Relaxed structures: amorphous Fe50Ni30B20

A learned potential made each cell by melting and quenching, and DFT then relaxed it at 0 K.

A cell of the glass, with its volume free (20 B, 50 Fe and 30 Ni atoms), relaxed in r2SCAN:
100
Lattice="10.0929 0 0 0 10.0929 0 0 0 10.0929" pbc="T T T"
Ni 9.431 5.444 0.03
Fe 1.604 4.678 0.068
Ni 8.65 1.692 0.187
Ni 6.135 2.224 0.305
B 3.284 7.725 0.342
Fe 7.677 4.098 0.42
Fe 7.508 8.091 0.353
Ni 0.025 9.214 0.404
Ni 3.316 3.195 0.785
B 8.13 9.988 0.81
Fe 1.85 0.876 1.129
Fe 5.273 4.694 1.07
Ni 6.055 9.854 1.103
Ni 3.8 9.456 1.341
Fe 5.281 7.467 1.416
Fe 0.538 3.009 1.5
Fe 9.455 7.21 1.461
Fe 3.218 5.981 1.617
Ni 1.76 8.123 1.661
B 8.569 2.78 1.889
Ni 7.272 6.183 1.984
Ni 9.624 0.675 2.207
Fe 4.776 1.694 2.161
B 2.275 4.171 2.308
Fe 0.974 5.718 2.285
Fe 7.27 1.258 2.39
Fe 6.745 3.558 2.646
Fe 9.008 4.656 2.724
B 0.078 8.816 2.677
Fe 8.024 8.945 2.72
B 3.541 0.312 3.003
Fe 2.583 2.205 3.039
Ni 4.2 3.88 3.024
Ni 5.111 5.968 3.242
B 0.709 1.705 3.342
Fe 3.611 7.902 3.349
Fe 1.712 9.937 3.443
Fe 5.489 9.838 3.516
Ni 8.897 6.882 3.825
Fe 8.982 2.445 3.957
Ni 0.984 3.84 3.981
Ni 1.233 7.646 3.97
Ni 6.495 7.703 3.986
Fe 2.836 5.596 4.206
Fe 7.014 5.213 4.366
B 0.6 5.849 4.381
Fe 5.706 2.453 4.523
Fe 7.545 0.555 4.708
Fe 9.799 9.839 4.665
B 4.78 4.601 4.864
Fe 3.51 0.896 4.966
B 8.168 8.52 5.001
Ni 3.157 3.306 5.167
Ni 1.25 1.694 5.252
B 5.432 0.563 5.514
Fe 9.305 4.941 5.497
Fe 4.156 8.757 5.472
Ni 5.027 6.576 5.654
Fe 7.661 3.231 5.763
Ni 1.891 9.129 5.823
Ni 9.824 7.567 5.962
Fe 7.624 6.734 6.145
Fe 6.437 8.98 6.082
Ni 1.758 6.426 6.168
Ni 5.993 4.547 6.517
Fe 9.394 1.905 6.608
Fe 1.229 3.83 6.597
B 0.565 0.285 6.656
Fe 4.55 2.415 6.843
Fe 3.701 5.035 6.846
Fe 6.804 1.251 6.869
Fe 8.655 9.471 7.008
B 5.121 7.882 7.222
B 9.124 3.881 7.28
Fe 2.347 1.332 7.419
Fe 4.452 10.079 7.474
Fe 3.16 7.572 7.696
Fe 0.128 5.679 7.809
B 5.594 6.139 7.781
Fe 0.823 8.63 7.872
Ni 7.823 5.282 8.057
B 2.159 5.535 8.137
Ni 6.89 7.802 8.124
B 8.5 1.079 8.283
Fe 7.52 2.89 8.355
B 5.625 1.807 8.481
Ni 2.798 3.516 8.451
Ni 0.393 0.816 8.746
Fe 5.291 3.964 8.771
Fe 9.097 7.483 8.779
Ni 0.047 3.25 8.902
Fe 6.721 0.135 8.993
B 8.731 9.662 9.191
Fe 4.942 8.49 9.33
Fe 3.881 5.925 9.385
Ni 2.488 9.334 9.404
Fe 3.909 1.278 9.537
B 1.734 2.226 9.617
Fe 1.409 6.978 9.634
Ni 6.385 6.123 9.731

A cell of the glass, with its volume free (20 B, 50 Fe and 30 Ni atoms), relaxed in r2SCAN:
100
Lattice="10.086 0 0 0 10.086 0 0 0 10.086" pbc="T T T"
Fe 5.148 0.008 0.313
Fe 1.899 1.904 0.334
Fe 9.63 1.494 0.411
Ni 2.579 9.822 0.497
Fe 8.41 3.738 0.584
Fe 6.321 7.774 0.602
B 9.149 5.572 0.703
Ni 3.154 3.871 0.791
Fe 4.011 7.868 0.982
Ni 7.745 9.794 1.033
Fe 5.031 5.414 1.148
Ni 8.619 7.446 1.054
B 0.783 0.15 1.366
Ni 1.619 7.794 1.544
B 0.371 3.076 1.556
B 6.259 1.123 1.73
Fe 5.845 3.208 1.763
Ni 1.047 5.092 1.769
Ni 3.993 1.658 1.968
B 3.829 9.766 2.014
Fe 7.345 5.462 2.172
Ni 7.988 2.041 2.256
Fe 3.142 6.059 2.497
Ni 9.742 9.013 2.541
Ni 5.705 9.452 2.541
B 3.891 3.806 2.646
Ni 2.035 2.971 2.795
Ni 0.149 1.46 2.871
Fe 9.57 6.438 2.927
Fe 1.978 9.972 2.911
Ni 5.391 6.917 3.042
Fe 7.467 7.831 3.06
Fe 9.526 3.916 3.237
B 7.155 3.547 3.406
Fe 3.582 8.341 3.469
Fe 7.957 0.062 3.645
Fe 5.965 1.742 3.763
Ni 5.297 4.641 3.759
Fe 1.33 7.565 3.978
Fe 3.826 0.526 4.247
B 1.941 1.484 4.222
Ni 2.25 4.93 4.195
Ni 7.825 5.111 4.489
Fe 8.527 2.14 4.712
Fe 3.685 2.923 4.839
Fe 0.458 -0.001 4.894
Fe 8.845 8.214 4.924
Fe 5.735 9.09 4.856
Ni 0.892 2.95 5.056
Fe 0.167 5.395 5.14
Ni 3.84 6.779 5.108
Ni 6.584 6.927 5.292
B 6.897 0.728 5.394
Fe 6.386 3.265 5.544
B 1.976 6.484 5.759
B 8.58 0.177 5.861
B 0.367 7.289 5.925
Ni 2.345 1.113 6.237
Fe 5.008 1.419 6.302
Ni 5.149 5.159 6.26
Ni 1.942 8.484 6.346
Fe 8.753 3.908 6.4
Fe 2.835 4.604 6.429
B 7.131 5.211 6.421
B 5.173 7.63 6.496
Fe 4.016 9.338 6.514
Ni 8.629 6.546 6.632
Ni 10.002 1.476 6.81
B 4.554 3.369 6.914
Fe 7.073 8.962 6.875
Fe 7.568 1.708 7.035
Fe 9.79 8.879 7.128
Fe 0.783 3.784 7.326
Fe 3.501 6.667 7.57
Fe 0.99 6.282 7.685
Fe 6.333 6.568 7.85
Fe 6.625 3.753 7.992
Fe 2.795 2.76 8.201
Fe 5.949 0.618 8.252
Fe 1.273 0.251 8.378
Ni 3.58 0.46 8.49
B 2.35 4.799 8.457
Fe 8.585 0.236 8.619
Ni 8.909 2.797 8.575
Ni 8.961 5.199 8.619
Ni 4.933 8.438 8.578
B 0.687 2.18 8.686
Fe 4.487 4.677 8.726
Fe 8.356 7.726 8.822
Ni 2.262 8.225 8.891
B 6.846 9.174 9.237
B 4.866 6.63 9.483
Fe 4.681 2.354 9.642
Fe 0.785 4.068 9.729
Fe 6.999 5.671 9.88
Ni 0.422 6.656 9.913
Fe 7.087 1.838 9.961
B 6.157 3.833 10.005
Fe 2.746 6.087 9.987
Fe 0.035 9.014 10.026

A cell of the glass, with its volume free (20 B, 50 Fe and 30 Ni atoms), relaxed in r2SCAN:
100
Lattice="10.0872 0 0 0 10.0872 0 0 0 10.0872" pbc="T T T"
Ni 4.794 0.785 0.074
Ni 6.176 7.835 0.126
Fe 4.863 3.194 0.426
Fe 7.52 4.032 0.441
B 4.407 8.83 0.387
Fe 5.462 5.541 0.535
Ni 9.415 7.759 0.551
Fe 3.093 5.122 0.683
Fe 1.91 7.292 0.692
Fe 9.235 0.512 1.096
Fe 0.056 5.438 1.257
Fe 2.808 1.528 1.385
Fe 1.485 3.447 1.376
Ni 7.69 6.287 1.358
Fe 1.204 9.417 1.447
Ni 6.809 1.644 1.49
Ni 5.779 9.544 1.765
B 3.457 3.469 1.948
Fe 4.297 7.21 1.883
Fe 8.85 2.763 2.132
Fe 3.461 9.494 2.145
Fe 8.042 8.694 2.269
B 8.546 4.778 2.408
Fe 4.802 1.885 2.719
Fe 6.575 4.182 2.661
B 6.049 6.234 2.663
B 2.316 7.861 2.71
Ni 4.425 4.874 2.902
Fe 0.262 7.365 2.864
Fe 0.869 1.467 2.958
Fe 2.187 5.776 2.957
B 10.039 9.523 3.005
B 6.581 0.266 3.281
Fe 0.301 4.226 3.337
B 2.946 1.053 3.425
Ni 8.594 0.599 3.522
Ni 6.123 8.003 3.609
Fe 8.082 6.425 3.736
Ni 2.626 3.211 3.764
Fe 6.916 2.14 4.105
Fe 1.814 9.378 4.052
B 9.325 2.313 4.194
Ni 3.747 7.696 4.175
Fe 4.691 0.046 4.322
Fe 8.233 4.055 4.513
B 1.708 4.836 4.83
Fe 9.474 8.472 4.778
Fe 4.816 3.243 4.898
Fe 6.016 5.748 4.888
Ni 3.565 5.345 5.116
Ni 7.126 9.778 5.126
Fe 1.693 7.162 5.211
Ni 0.231 0.703 5.303
Fe 9.846 5.719 5.29
Fe 2.556 1.296 5.434
Fe 0.618 3.164 5.44
Ni 7.642 7.547 5.932
Fe 5.358 8.106 5.9
Ni 5.878 1.522 6.237
B 1.001 8.991 6.176
Ni 3.11 9.163 6.215
Fe 8.397 1.774 6.259
Fe 6.723 3.738 6.303
B 8.971 3.854 6.429
B 4.9 9.996 6.431
Ni 3.005 3.312 6.587
B 4.791 4.71 6.651
Ni 1.667 5.265 6.855
Ni 9.173 9.445 6.943
Ni 3.64 6.771 6.965
Fe 7.925 5.612 7.124
Fe 9.918 7.169 7.193
B 4.861 3.015 7.411
Fe 6.882 9.715 7.476
Fe 1.426 0.576 7.551
B 9.906 4.843 7.559
Ni 3.917 1.155 7.684
Fe 0.616 2.857 7.742
Fe 5.828 6.706 7.87
Ni 1.911 8.133 7.941
Ni 8.292 3.413 8.252
Fe 4.779 9.039 8.3
Fe 6.084 4.401 8.521
Fe 3.788 4.823 8.489
Ni 7.977 7.85 8.52
Ni 9.014 1.119 8.566
Fe 6.372 1.946 8.692
B 2.319 6.345 8.657
Fe 2.754 2.706 9.1
Fe 0.154 9.204 9.114
Ni 1.236 4.813 9.206
B 0.627 6.916 9.159
Fe 9.047 5.657 9.276
B 7.114 6.134 9.431
Ni 3.926 7.168 9.449
Ni 2.774 9.704 9.599
Ni 1.045 1.266 9.939
Fe 7.349 9.888 9.899
Fe 9.796 3.109 10.02
B 8.041 2.003 10.063

A cell of the glass, with its volume free (20 B, 50 Fe and 30 Ni atoms), relaxed in r2SCAN:
100
Lattice="10.1026 0 0 0 10.1026 0 0 0 10.1026" pbc="T T T"
Ni 2.97 4.283 0.016
B 7.655 0.746 0.098
Fe 4.841 6.028 0.131
B 0.685 0.53 0.305
Fe 9.409 2.042 0.334
B 5.194 1.555 0.498
Fe 7.152 2.787 0.647
Ni 0.236 8.623 0.641
B 2.063 7.743 0.726
B 9.025 0.002 0.865
Fe 5.052 3.689 0.932
Fe 7.127 5.256 1.145
Fe 4.053 8.295 1.053
Ni 6.008 9.907 1.14
Ni 1.442 2.577 1.24
Ni 9.555 4.345 1.273
B 1.51 4.631 1.344
Fe 8.748 7.059 1.494
Ni 6.211 7.439 1.721
Fe 3.07 6.098 1.785
Fe 3.203 0.86 1.966
Fe 7.868 1.149 2.281
Ni 0.801 6.522 2.299
Ni 1.99 8.797 2.341
Fe 0.283 0.464 2.445
Fe 5.597 1.894 2.587
Fe 3.373 3.689 2.685
Ni 5.393 5.37 2.774
B 4.432 7.14 2.805
Fe 7.623 8.928 2.824
Ni 7.413 3.807 2.911
B 9.159 5.151 2.981
Fe 9.57 2.696 3.227
Fe 4.479 9.315 3.157
Fe 1.167 4.51 3.452
Ni 9.881 8.275 3.482
Fe 1.817 2.089 3.6
Ni 7.793 6.423 3.673
B 9.933 6.26 4.165
Fe 2.764 7.604 4.216
Fe 3.981 1.457 4.281
Fe 5.71 7.599 4.275
Ni 8.83 0.291 4.432
Fe 5.363 3.619 4.443
Fe 1.855 9.882 4.394
Fe 7.286 2.105 4.568
Fe 3.838 5.601 4.595
Fe 6.172 0.017 4.74
B 0.359 1.315 4.785
Fe 8.921 4.295 4.95
B 0.735 3.068 5.05
Fe 7.973 8.353 5.268
Fe 2.898 3.579 5.379
Ni 1.312 5.634 5.543
Fe 6.458 5.789 5.746
Fe 0.576 7.949 5.717
Fe 3.938 9.395 5.666
B 4.498 7.234 5.85
Ni 8.921 6.363 5.961
Fe 2.124 1.463 6.16
Fe 9.219 2.223 6.254
Ni 0.128 0.027 6.425
Fe 4.83 1.867 6.452
Fe 6.821 3.35 6.553
B 2.066 9.469 6.587
Fe 7.541 0.382 6.714
Ni 4.7 4.345 6.742
Ni 6.008 8.311 6.67
Fe 2.696 7.432 6.801
B 5.421 10.1 6.92
Fe 0.829 3.791 6.988
Fe 8.665 4.539 7.511
Ni 8.856 8.406 7.484
Ni 0.357 6.339 7.74
Ni 4.835 6.446 7.74
Ni 7.313 6.74 7.817
Ni 3.001 2.982 7.858
Ni 2.559 5.291 7.881
Fe 3.547 0.245 7.966
B 9.604 2.68 8.345
Fe 1.096 8.774 8.277
Fe 1.25 1.434 8.543
Fe 7.641 2.237 8.45
Fe 9.206 0.312 8.697
Fe 5.197 2.663 8.728
B 4.389 4.652 8.712
Fe 6.103 0.448 8.825
Ni 6.549 4.643 8.895
Ni 3.042 7.344 9.163
B 9.621 7.606 9.172
Ni 5.461 8.257 9.221
Fe 0.753 3.992 9.334
B 8.61 3.829 9.532
Ni 8.692 5.878 9.522
B 6.74 6.725 9.745
Ni 3.29 1.848 9.947
Fe 7.829 8.595 9.919
B 4.36 0.027 10.034
Fe 1.044 6.23 10.008
Ni 2.382 9.666 10.056
